Relaxed structures: amorphous Zn80In11Si9 oxide

A learned potential made each cell by melting and quenching, and DFT then relaxed it at 0 K.

A cell of the glass, with its volume free (In6O55Si4Zn38), relaxed in r2SCAN+rVV10:
103
Lattice="10.7003 0 0 0 10.7003 0 0 0 10.7003" pbc="T T T"
In 8.762 4.682 0.012
O 2.502 10.379 0.117
O 5.491 0.269 0.321
Zn 0.547 6.5 0.268
O 6.351 7.579 0.342
O 1.909 2.717 0.417
O 8.229 9.845 0.53
O 10.645 0.827 0.839
O 7.916 2.679 0.924
O 0.508 8.406 0.85
Zn 2.869 8.644 0.915
Zn 9.197 8.242 0.996
O 10.486 4.948 1.343
Zn 1.876 0.997 1.404
Zn 6.418 9.451 1.436
Zn 4.343 4.053 1.532
O 2.454 6.823 1.56
Si 6.445 6.679 1.703
In 8.731 0.809 1.784
O 7.655 5.511 1.751
Zn 1.205 3.853 1.966
O 5.142 5.809 2.023
Zn 5.165 0.953 2.113
Zn 7.03 3.646 2.378
O 4.171 9.22 2.407
O 5.267 2.786 2.631
O 6.881 0.272 2.814
O 2.895 4.284 2.823
Zn 9.444 5.761 2.789
Zn 0.862 7.677 2.755
O 6.711 7.862 2.807
O 3.153 0.903 2.949
O 9.514 7.675 2.869
Zn 3.512 6.14 3.067
O 1.665 9.439 3.327
Si 3.183 10.009 3.451
O 9.491 0.594 3.673
O 0.832 2.892 3.742
Zn 2.745 2.63 3.918
Zn 5.383 8.562 4.2
O 7.067 3.774 4.285
Zn 0.119 10.057 4.291
O 9.478 4.74 4.4
O 1.101 6.489 4.354
Zn 8.274 7.983 4.37
Zn 5.515 2.678 4.672
O 4.451 6.835 4.696
Zn 7.623 0.333 4.782
Zn 0.704 4.533 4.891
O 3.874 9.811 4.892
Zn 10.371 1.9 4.974
Si 8.058 4.695 5.179
O 6.945 9.16 5.208
O 7.483 6.228 5.264
Zn 2.743 6.868 5.496
O 9.849 8.854 5.475
O 3.717 2.95 5.558
O 6.119 1.242 5.701
O 1.094 0.343 5.898
Zn 0.151 7.312 5.931
Zn 5.654 6.191 6.093
O 9.006 1.049 6.185
O 2.245 5.108 6.298
O 0.189 3.259 6.541
Zn 2.719 9.943 6.453
Si 3.374 4.01 6.747
O 8.075 4.116 6.694
O 1.993 8.126 6.667
Zn 6.958 8.805 7.047
O 4.751 4.753 7.181
In 10.146 10.215 7.177
Zn 1.613 1.621 7.374
O 9.98 6.295 7.388
In 5.511 1.006 7.593
In 9.037 2.492 7.712
O 6.414 7.019 7.71
Zn 8.015 5.797 7.811
O 3.394 0.416 7.858
O 2.571 3.287 8.007
In 0.678 4.761 7.986
O 8.552 9.144 8.104
O 0.056 1.143 8.52
O 5.825 9.739 8.523
Zn 2.073 7.903 8.576
O 7.53 1.368 8.731
O 0.477 9.026 8.712
Zn 9.702 7.721 8.775
Zn 5.55 4.335 8.944
O 5.065 2.381 9.162
O 10.033 3.7 9.299
O 7.324 4.732 9.286
Zn 5.575 7.78 9.282
O 1.596 6.072 9.354
Zn 7.622 10.221 9.429
O 3.665 7.991 9.747
Zn 4.075 10.366 9.654
Zn 3.301 2.861 9.812
Zn 0.219 2.195 10.164
Zn 6.56 1.9 10.369
O 4.205 4.559 10.388
O 9.295 6.752 10.359
Zn 0.552 10.013 10.357
Zn 3.258 6.166 10.518

A cell of the glass, with its volume free (In4O54Si5Zn38), relaxed in r2SCAN+rVV10:
101
Lattice="10.7569 0 0 0 10.7569 0 0 0 10.7569" pbc="T T T"
O 8.235 0.264 0.13
Zn 1.703 0.386 0.137
Zn 2.575 7.924 0.071
Zn 6.32 4.941 0.327
Zn 3.359 5.234 0.324
Zn 1.143 3.23 0.536
Zn 10.249 8.624 0.658
Zn 9.806 1.123 0.842
Zn 4.332 2.066 0.761
O 4.747 3.967 0.845
O 8.235 4.579 0.837
O 8.382 7.979 0.851
In 6.917 9.603 0.926
O 2.857 6.715 1.534
O 0.819 1.416 1.651
O 4.783 9.425 1.738
O 5.853 6.28 1.911
O 0.664 4.598 1.976
Zn 9.527 4.348 2.342
Zn 4.414 7.543 2.334
Zn 1.176 6.492 2.436
Zn 7.676 6.838 2.375
O 0.274 8.207 2.444
O 6.57 0.302 2.556
O 4.084 1.268 2.603
Zn 5.149 4.644 2.679
O 9.299 2.455 2.79
Si 4.973 10.678 2.796
O 9.684 10.403 3.206
O 7.09 8.483 3.251
In 7.431 1.981 3.354
In 0.226 1.431 3.644
O 8.553 5.529 3.563
Zn 1.61 4.328 3.716
O 3.553 4.436 3.7
Si 10.73 9.207 3.663
O 6.178 3.461 3.8
Zn 3.758 2.527 4.159
O 3.792 7.638 4.25
O 1.253 10.014 4.254
O 4.81 10.128 4.327
O 0.827 6.011 4.413
O 1.725 2.584 4.532
In 8.099 9.72 4.52
Zn 5.691 8.092 4.581
Zn 9.737 6.463 4.749
Zn 3.02 9.292 4.838
Zn 7.234 4.704 4.872
O 9.878 8.488 4.894
Zn 4.062 5.805 5.038
O 7.526 0.881 5.152
O 6.011 6.167 5.193
O 10.379 1.459 5.795
O 4.399 1.709 5.767
Zn 5.803 0.283 5.885
O 6.781 9.099 6.109
Zn 1.307 5.926 6.332
Zn 0.753 10.708 6.296
Zn 1.066 2.828 6.399
O 2.67 10.394 6.408
O 3.054 5.248 6.515
O 8.783 6.49 6.494
Zn 8.607 1.701 6.617
O 7.787 3.622 6.555
Zn 6.967 7.053 6.678
Si 3.53 0.936 6.919
O 0.303 4.379 7.11
Zn 9.86 8.029 7.232
Zn 9.237 4.752 7.305
O 2.423 1.932 7.576
O 0.834 7.195 7.697
O 5.373 7.232 7.729
O 10.657 9.816 7.688
O 4.783 0.313 7.792
Zn 6.389 3.65 7.847
Zn 4.028 5.667 8.014
Zn 6.996 9.608 8.026
O 7.895 0.625 8.102
O 4.775 3.984 8.624
O 8.507 8.486 8.623
Zn 1.144 8.878 8.864
Zn 3.036 3.149 8.972
Zn 9.359 10.363 9.122
Zn 0.693 5.844 9.176
O 9.407 5.274 9.329
Si 5.501 7.359 9.344
O 7.59 3.288 9.445
Zn 4.401 10.401 9.612
O 5.888 8.915 9.736
Zn 7.081 1.419 9.761
O 6.655 6.319 9.8
O 4.032 6.821 9.839
O 1.975 4.588 9.896
Zn 8.492 7.015 9.873
O 2.682 9.64 9.963
Si 8.876 3.96 10.213
O 0.693 7.481 10.36
O 2.648 2.031 10.544
O 10.041 2.881 10.494
O 10.75 10.274 10.517
O 5.512 0.803 10.65

A cell of the glass, with its volume free (In6O55Si4Zn38), relaxed in r2SCAN+rVV10:
103
Lattice="10.7372 0 0 0 10.7372 0 0 0 10.7372" pbc="T T T"
O 3.856 9.696 0.021
O 1.949 1.088 0.207
Zn 6.067 10.669 0.339
O 5.961 5.815 0.372
O 2.687 6.646 0.706
O 9.965 2.06 0.818
O 8.955 5.009 0.836
O 7.849 0.243 1.039
Zn 4.155 5.274 1.019
Zn 6.329 7.648 1.012
O 10.704 9.355 1.081
Zn 3.55 8.251 1.283
O 6.004 3.044 1.375
Zn 7.122 4.659 1.439
O 1.298 4.009 1.471
Zn 9.509 6.798 1.471
Zn 0.522 0.773 1.628
Zn 3.197 0.373 1.652
Zn 10.172 3.775 1.776
O 5.067 0.663 1.972
O 8.015 7.82 2.034
Zn 8.646 9.64 2.188
Zn 1.814 5.79 2.258
Zn 8.768 1.587 2.428
O 5.131 7.887 2.465
Si 5.73 1.994 2.61
O 2.622 9.43 2.607
O 0.219 6.827 2.737
Zn 0.891 8.66 2.729
O 3.562 4.886 2.801
O 1.949 1.435 2.945
Zn 2.461 3.26 2.988
O 9.981 0.121 3.066
O 6.811 5.2 3.315
O 7.119 1.721 3.414
O 9.526 3.247 3.556
O 4.735 2.613 3.781
In 7.09 7.302 3.861
Zn 4.072 8.688 3.932
Zn 5.096 4.633 3.975
O 1.324 4.469 4.322
Zn 1.954 0.2 4.424
Zn 10.597 5.81 4.449
O 7.966 9.261 4.428
Zn 8.197 4.37 4.497
O 2.535 7.264 4.514
Zn 9.715 10.12 4.837
Zn 0.21 2.884 4.901
O 8.711 6.258 4.909
O 0.824 9.278 4.921
O 3.766 10.411 5.008
O 5.558 7.946 5.164
Zn 4.577 1.43 5.327
Zn 7.597 1.641 5.255
Zn 2.689 5.376 5.294
Si 1.566 7.972 5.638
O 1.233 1.488 5.824
O 4.591 5.185 5.755
O 9.179 0.787 6.065
O 7.559 3.433 6.078
O 0.403 6.923 6.08
In 6.696 9.514 6.09
O 6.182 0.827 6.325
O 10.251 3.951 6.421
Zn 9.272 7.002 6.614
O 3.529 2.313 6.754
In 4.542 7.086 6.847
O 2.58 8.236 6.881
Zn 3.575 9.945 6.878
Si 2.079 1.679 7.212
Zn 9.194 2.648 7.215
O 8.389 8.748 7.275
Zn 4.142 4.035 7.364
Zn 7.237 4.781 7.374
O 2.606 5.347 7.418
O 5.199 9.15 7.526
Zn 0.884 4.493 7.555
Zn 9.16 10.569 7.741
O 6.344 6.449 7.806
O 2.351 0.234 7.907
Zn 6.399 1.695 8.094
O 8.793 5.851 8.194
O 1.343 2.624 8.309
O 5.791 3.723 8.438
O 8.354 1.596 8.555
In 7.737 7.622 8.934
O 4.117 7.033 9.003
Zn 5.329 5.492 9.32
In 2.156 6.614 9.353
Zn 4.832 8.86 9.364
O 0.779 5.023 9.506
O 9.886 10.16 9.46
O 5.49 1.043 9.626
O 1.255 8.554 9.585
Zn 2.304 10.345 9.725
Zn 9.687 5.406 9.815
O 9.573 7.562 10.245
O 6.61 8.768 10.211
Zn 8.885 1.02 10.325
Zn 5.069 2.727 10.297
O 3.665 4.013 10.286
Si 10.547 8.906 10.259
In 1.729 3.143 10.353

A cell of the glass, with its volume free (In6O55Si4Zn38), relaxed in r2SCAN+rVV10:
103
Lattice="10.9016 0 0 0 10.9016 0 0 0 10.9016" pbc="T T T"
O 0.013 9.99 0.018
O 7.078 2.558 0.309
Zn 7.736 7.294 0.275
O 8.447 5.505 0.441
O 5.181 5.048 0.609
O 3.249 2.751 0.773
Zn 1.401 3.89 1.144
O 2.407 5.696 1.228
Zn 5.952 9.511 1.173
O 10.15 3.403 1.328
O 8.929 0.637 1.585
O 1.22 0.81 1.668
Zn 0.965 6.896 1.653
O 2.06 8.621 1.75
Zn 4.693 3.482 1.801
O 7.592 8.512 1.785
Zn 4.167 6.031 1.96
Zn 0.58 9.862 1.954
Zn 7.268 1.733 2.073
O 4.754 8.204 2.132
Zn 10.441 1.683 2.216
Zn 2.714 1.691 2.386
O 6.449 0.024 2.53
In 9.211 4.943 2.484
O 10.276 6.763 2.619
Si 3.291 8.605 2.797
Zn 8.313 10.097 2.91
O 1.669 3.414 2.975
O 4.289 2.066 3.364
O 7.891 3.055 3.392
O 4.841 4.766 3.378
O 10.289 9.862 3.409
In 6.692 7.64 3.503
O 3.383 9.987 3.642
O 7.706 5.862 3.651
O 3.035 7.27 3.742
Zn 5.024 0.317 3.751
Zn 9.864 8.011 3.998
O 10.719 1.989 4.198
Si 0.799 3.341 4.33
O 10.598 4.548 4.443
In 6.611 4.335 4.537
O 8.077 8.832 4.499
Zn 3.715 3.678 4.695
Zn 10.494 0.169 4.945
Zn 8.858 2.53 5.079
O 5.375 7.332 5.088
Si 3.77 6.992 5.19
O 5.775 10.593 5.444
O 1.923 3.238 5.486
Zn 2.753 10.098 5.514
O 3.405 5.555 5.769
O 10.619 7.561 5.795
O 8.816 0.76 5.853
O 5.376 3.26 5.873
O 0.871 9.964 5.88
Zn 7.667 10.102 5.927
O 8.297 4.174 6.05
In 10.023 5.56 6.22
O 3.269 8.23 6.158
Zn 5.286 1.345 6.268
O 3.387 0.702 6.476
Zn 5.202 9.011 6.504
Si 0.13 8.823 6.775
Zn 2.028 1.929 7.035
Zn 2.404 5.063 7.337
O 0.156 1.825 7.367
O 6.911 9.055 7.44
O 9.692 9.52 7.401
Zn 9.603 0.658 7.735
O 0.507 5.099 7.674
Zn 5.049 3.474 7.868
Zn 7.798 4.5 7.89
O 8.868 6.245 7.94
O 3.142 3.39 8.029
Zn 8.393 8.08 8.06
O 1.021 8.374 8.068
Zn 2.924 8.042 8.161
O 5.492 1.528 8.281
Zn 3.897 0.322 8.438
O 4.279 9.365 8.37
Zn 0.152 3.306 8.496
O 3.312 6.272 8.816
O 6.19 4.632 8.881
O 9.193 3.755 9.137
Zn 6.005 9.094 9.202
O 2.365 1.023 9.303
O 8.781 1.012 9.459
Zn 6.724 1.328 9.698
In 9.938 5.604 9.724
Zn 5.019 6.062 9.742
Zn 2.864 2.86 9.844
Zn 0.045 8.48 9.751
O 8.933 8.345 9.952
O 1.108 3.984 10.11
Zn 2.106 5.746 10.18
O 6.04 7.552 10.301
O 6.611 10.421 10.508
O 0.467 6.792 10.557
Zn 1.337 0.433 10.655
Zn 9.073 2.617 10.725
Zn 6.867 4.439 10.81
In 8.772 10.284 10.777

A cell of the glass, with its volume free (In4O54Si5Zn38), relaxed in r2SCAN+rVV10:
101
Lattice="10.6923 0 0 0 10.6923 0 0 0 10.6923" pbc="T T T"
O 9.693 8.849 0.27
O 1.583 9.732 0.272
O 8.518 2.703 0.383
Zn 4.354 4.503 0.445
O 0.616 3.034 0.508
Zn 1.586 4.736 0.524
O 5.435 2.951 0.707
O 0.652 6.368 0.834
Zn 4.064 1.542 0.893
O 4.855 10.365 0.973
O 7.523 7.747 1.284
O 8 10.39 1.362
Si 8.644 8.895 1.5
O 4.507 7.291 1.767
Zn 9.87 2.391 1.904
O 3.029 4.657 1.863
Zn 1.702 0.117 1.972
Zn 6.348 0.173 2.15
O 10.618 0.706 2.34
Zn 4.004 9.117 2.308
O 3.065 1.471 2.547
Zn 6.09 3.473 2.519
Zn 6.326 6.779 2.532
Zn 0.492 6.989 2.575
O 7.011 5.051 2.936
O 9.533 8.66 2.857
Zn 3.418 6.218 2.988
O 2.261 9.297 3.024
Zn 2.533 3.254 3.115
O 6.198 1.698 3.254
O 8.996 2.765 3.648
O 5.324 9.877 3.682
O 9.948 6.076 3.801
O 4.482 3.504 3.925
Zn 8.619 4.679 3.901
O 1.868 6.654 4.014
Zn 4.412 1.306 4.062
In 10.04 10.496 4.054
O 6.993 7.85 4.211
Zn 7.625 1.697 4.547
O 7.846 10.364 4.505
O 1.345 3.579 4.588
O 4.756 6.058 4.59
Zn 1.843 8.541 4.702
Si 6.528 9.384 4.651
In 9.125 7.664 4.807
Si 4.757 4.504 5.145
Zn 10.311 2.789 5.218
Zn 0.725 5.427 5.17
O 10.689 8.93 5.369
O 10.484 1.007 5.663
O 3.625 1.353 5.805
O 9.626 4.465 5.845
O 6.239 4.29 5.908
Zn 6.312 6.798 5.891
Zn 2.332 2.779 6.065
Zn 3.296 6.513 6.15
O 3.072 8.491 6.215
O 6.09 9.265 6.205
O 3.608 4.406 6.284
O 6.937 1.86 6.411
O 8.175 6.951 6.524
Zn 3.243 10.384 6.587
O 1.476 6.212 6.939
Zn 10.625 10.414 7.114
Si 6.538 3.248 7.163
O 5.011 6.596 7.284
In 6.89 0.065 7.535
O 8.791 9.964 7.522
In 9.004 5.304 7.601
Zn 1.807 8.096 7.808
O 1.727 10.298 7.839
Zn 4.912 8.447 7.894
O 1.913 2.785 7.981
Zn 8.377 8.261 8.146
Zn 3.787 1.856 8.223
O 5.253 3.177 8.191
O 7.67 3.779 8.208
Zn 1.699 4.728 8.208
O 4.724 10.66 8.159
Zn 4.643 5.135 8.477
O 10.555 4.903 8.984
O 0.264 8.378 8.968
O 6.544 8.689 9.075
O 8.55 6.653 9.219
O 3.393 8.242 9.182
O 7.005 0.942 9.478
Zn 2.926 10.117 9.515
Zn 1.204 1.852 9.638
O 10.417 0.402 9.72
O 2.986 5.149 9.712
O 3.054 1.333 9.985
Zn 6.785 2.845 9.997
Zn 10.317 6.761 10.017
Zn 5.731 10.185 10.009
Si 0.22 9.563 10.119
Zn 9.762 3.729 10.164
O 5.502 5.796 10.201
Zn 6.922 7.062 10.212
Zn 8.665 0.769 10.464
Zn 3.901 7.042 10.541

A cell of the glass, with its volume free (In6O56Si4Zn39), relaxed in r2SCAN+rVV10:
105
Lattice="10.8527 0 0 0 10.8527 0 0 0 10.8527" pbc="T T T"
O 10.37 9.677 0.092
Si 10.35 0.456 0.388
O 2.253 3.033 0.512
Zn 3.665 9.615 0.464
O 2.07 8.59 0.551
Zn 9.542 5.885 0.682
Si 2.441 1.435 0.763
O 6.175 2.036 0.927
O 0.938 0.818 1.045
In 6.048 6.212 1.044
O 5.428 10.071 1.047
In 8.226 2.776 1.217
Zn 2.777 6.84 1.172
O 4.616 4.678 1.322
O 7.42 7.8 1.327
Zn 0.722 3.983 1.444
O 7.823 5.064 1.373
O 9.155 0.758 1.459
O 10.38 7.322 1.737
Zn 0.589 8.926 1.74
O 4.557 7.484 2.029
O 3.285 1.169 2.142
Zn 5.261 0.76 2.157
O 1.738 5.519 2.221
Zn 5.562 3.302 2.263
O 9.885 3.55 2.325
Zn 6.162 8.868 2.314
Zn 8.79 7.746 2.824
Zn 3.335 4.688 2.881
O 7.242 2.993 3.171
Zn 9.327 10.76 3.235
O 7.954 9.383 3.327
In 8.21 4.845 3.458
Zn 0.626 6.535 3.476
O 0.265 9.87 3.456
O 2.09 8.043 3.723
O 4.371 3.196 3.781
O 5.659 0.305 4.044
O 1.245 3.138 4.04
O 6.491 5.923 4.006
O 9.544 6.433 4.023
Zn 4.067 7.361 3.978
Zn 10.215 2.751 4.129
In 2.827 1.803 4.17
Si 1.536 9.419 4.386
O 2.703 10.559 4.481
O 9.031 1.241 4.558
Zn 6.996 1.703 4.564
O 3.59 5.61 4.626
Zn 6.88 9.653 4.833
Zn 5.268 4.579 4.963
O 5.319 8.428 5.121
O 9.018 3.97 5.261
Zn 2.086 4.513 5.307
Zn 4.407 10.198 5.397
O 0.884 5.997 5.637
Zn 6.602 6.864 5.761
In 9.705 5.776 6.014
O 1.161 9.058 5.97
O 2.922 2.89 6.116
O 6.231 2.376 6.251
Zn 9.311 0.72 6.375
O 7.526 10.381 6.444
O 0.753 0.804 6.468
O 6.227 5.087 6.63
O 8.354 7.346 6.685
Zn 7.718 3.585 6.778
Zn 1.907 7.014 6.929
O 4.266 0.399 7.039
Si 0.693 10.171 7.13
Zn 6.233 0.645 7.248
Zn 1.37 2.425 7.162
Zn 4.457 2.482 7.155
O 3.632 6.61 7.526
O 9.996 9.954 7.484
O 8.828 2.088 7.648
Zn 8.265 9.004 7.612
O 8.937 4.975 7.926
Zn 4.882 5.201 7.991
O 0.862 3.864 8.174
Zn 9.645 6.846 8.413
O 1.644 9.946 8.417
O 0.662 7.167 8.544
Zn 3.47 10.61 8.657
O 4.574 3.451 8.899
Zn 8.364 0.731 9.049
O 6.378 0.9 9.13
In 9.868 3.36 9.06
Zn 4.112 7.271 9.278
Zn 7.529 5.337 9.403
Zn 1.259 5.38 9.386
O 7.899 9.652 9.404
O 4.448 9.113 9.501
O 5.766 6.063 9.743
Zn 0.989 8.69 9.764
O 10.034 1.342 9.935
Zn 6.021 2.602 9.918
O 7.889 3.429 10.027
O 8.714 6.83 10.012
Zn 6.097 10.045 10.048
O 2.883 5.976 10.25
O 3.179 0.617 10.435
Zn 3.642 4.174 10.513
O 10.713 4.648 10.601
Zn 8.601 8.579 10.838
